Relaxed surfaces of Pt2TiSi (Cmcm)

Miller indices refer to the conventional cell with roughly a = 3.7 Å, b = 9.5 Å, c = 6.9 Å. A slab's termination, or an adsorbate's site, needn't be the most stable one. Unless it was free, the lattice is the bulk crystal's, which may come from another functional.

A (112) slab (16 Pt, 8 Si and 8 Ti atoms), relaxed in RPBE:
32
Lattice="5.1321 0 0 -2.3648 9.8533 0 0 0 23.2336" pbc="T T F"
Si 0.996 0.377 7.317
Pt 2.474 2.293 7.603
Pt -1.243 7.863 7.879
Ti 3.851 5.077 8.092
Pt 1.163 6.65 8.116
Si 1.259 4.26 8.215
Ti 1.15 9.592 8.255
Pt -0.171 2.223 8.428
Si 2.469 7.789 9.783
Pt 1.148 0.006 9.878
Ti 2.551 2.536 10.247
Pt -0.099 4.243 10.429
Pt 2.54 5.311 10.355
Ti -0.18 7.154 10.526
Si -0.06 1.808 10.884
Pt 1.224 9.585 10.973
Si 1.041 5.305 12.35
Pt 2.525 7.381 12.261
Ti -1.204 9.812 12.708
Pt 1.08 2.87 12.804
Pt 3.573 1.802 12.878
Ti 3.562 4.577 12.986
Pt -0.166 7.106 13.356
Si 1.279 9.177 13.451
Pt 1.152 4.889 14.805
Si -0.278 2.853 15.019
Ti 2.599 7.374 14.979
Pt 4.95 0.463 15.118
Ti 2.262 2.036 15.142
Pt -0.141 9.103 15.354
Pt 3.639 4.82 15.631
Si -0.015 6.736 15.917

A (112) slab with F added as an adsorbate (1 F, 32 Pt, 16 Si and 16 Ti atoms), relaxed in RPBE with the first 32 atoms held:
65
Lattice="2.7673 9.8533 0 -10.2641 0 0 0 0 23.2336" pbc="T T F"
Si -9.268 0.377 6.067
Si -4.136 0.377 6.067
Pt -7.79 2.293 6.353
Pt -2.658 2.293 6.353
Pt -6.375 7.863 6.629
Pt -1.243 7.863 6.629
Ti -6.413 5.077 6.842
Ti -1.281 5.077 6.842
Pt -3.969 6.65 6.866
Pt 1.163 6.65 6.866
Si -9.005 4.26 6.965
Si -3.873 4.26 6.965
Ti -3.982 9.592 7.005
Ti 1.15 9.592 7.005
Pt -5.303 2.223 7.178
Pt -0.171 2.223 7.178
Si -7.795 7.789 8.533
Si -2.663 7.789 8.533
Pt -9.117 0.006 8.628
Pt -3.984 0.006 8.628
Ti -7.713 2.536 8.997
Ti -2.581 2.536 8.997
Pt -7.724 5.311 9.105
Pt -2.592 5.311 9.105
Pt -5.231 4.243 9.179
Pt -0.099 4.243 9.179
Ti -5.312 7.154 9.276
Ti -0.18 7.154 9.276
Si -5.192 1.808 9.634
Si -0.06 1.808 9.634
Pt -3.908 9.585 9.723
Pt 1.224 9.585 9.723
Pt -7.734 7.37 11.01
Pt -2.598 7.395 11.008
Si -4.082 5.322 11.103
Si 1.038 5.301 11.095
Ti -3.942 0.031 11.509
Pt -9.166 2.865 11.536
Pt -4.016 2.891 11.525
Ti -6.329 9.823 11.462
Pt -6.668 1.802 11.624
Pt -1.549 1.772 11.664
Ti -1.583 4.524 11.718
Ti -6.695 4.584 11.725
Pt -5.295 7.109 12.105
Pt -0.165 7.087 12.107
Si -3.841 9.179 12.198
Si 1.307 9.152 12.19
Pt 1.183 4.871 13.546
Pt -3.959 4.889 13.563
Si -5.402 2.842 13.677
Si -0.309 2.839 13.684
Ti -7.649 7.346 13.731
Ti -2.518 7.368 13.711
Pt -0.17 0.444 13.876
Pt -5.324 0.455 13.89
Ti -8.004 2.056 13.894
Pt -5.265 9.101 14.101
Pt -0.15 9.108 14.058
Ti -2.887 2.085 14.293
Pt -1.453 4.877 14.321
Pt -6.595 4.809 14.361
Si -5.126 6.734 14.671
Si 0.039 6.755 14.674
F -2.828 2.18 16.072

A (112) slab (32 Pt, 16 Si and 16 Ti atoms), relaxed in RPBE with the first 32 atoms held:
64
Lattice="2.7673 9.8533 0 -10.2641 0 0 0 0 23.2336" pbc="T T F"
Si -9.268 0.377 6.067
Si -4.136 0.377 6.067
Pt -7.79 2.293 6.353
Pt -2.658 2.293 6.353
Pt -6.375 7.863 6.629
Pt -1.243 7.863 6.629
Ti -6.413 5.077 6.842
Ti -1.281 5.077 6.842
Pt -3.969 6.65 6.866
Pt 1.163 6.65 6.866
Si -9.005 4.26 6.965
Si -3.873 4.26 6.965
Ti -3.982 9.592 7.005
Ti 1.15 9.592 7.005
Pt -5.303 2.223 7.178
Pt -0.171 2.223 7.178
Si -7.795 7.789 8.533
Si -2.663 7.789 8.533
Pt -9.117 0.006 8.628
Pt -3.984 0.006 8.628
Ti -7.713 2.536 8.997
Ti -2.581 2.536 8.997
Pt -7.724 5.311 9.105
Pt -2.592 5.311 9.105
Pt -5.231 4.243 9.179
Pt -0.099 4.243 9.179
Ti -5.312 7.154 9.276
Ti -0.18 7.154 9.276
Si -5.192 1.808 9.634
Si -0.06 1.808 9.634
Pt -3.908 9.585 9.723
Pt 1.224 9.585 9.723
Pt -7.744 7.377 11.011
Pt -2.613 7.377 11.011
Si -4.093 5.301 11.101
Si 1.041 5.301 11.101
Ti -6.339 9.81 11.457
Ti -1.211 9.807 11.456
Pt -6.697 1.796 11.63
Pt -1.566 1.795 11.631
Pt -9.189 2.865 11.557
Pt -4.057 2.867 11.559
Ti -6.705 4.572 11.737
Ti -1.572 4.571 11.732
Pt -5.304 7.101 12.105
Pt -0.173 7.099 12.106
Si -3.86 9.173 12.202
Si 1.275 9.17 12.197
Pt -3.986 4.885 13.559
Pt 1.147 4.883 13.558
Ti -7.675 7.365 13.729
Ti -2.541 7.367 13.727
Si -5.416 2.845 13.769
Si -0.286 2.847 13.762
Pt -5.316 0.457 13.866
Pt -0.19 0.457 13.866
Ti -8.009 2.037 13.893
Ti -2.876 2.037 13.892
Pt -5.283 9.097 14.104
Pt -0.144 9.098 14.1
Pt -6.631 4.812 14.379
Pt -1.497 4.816 14.374
Si -5.157 6.731 14.669
Si -0.021 6.733 14.67
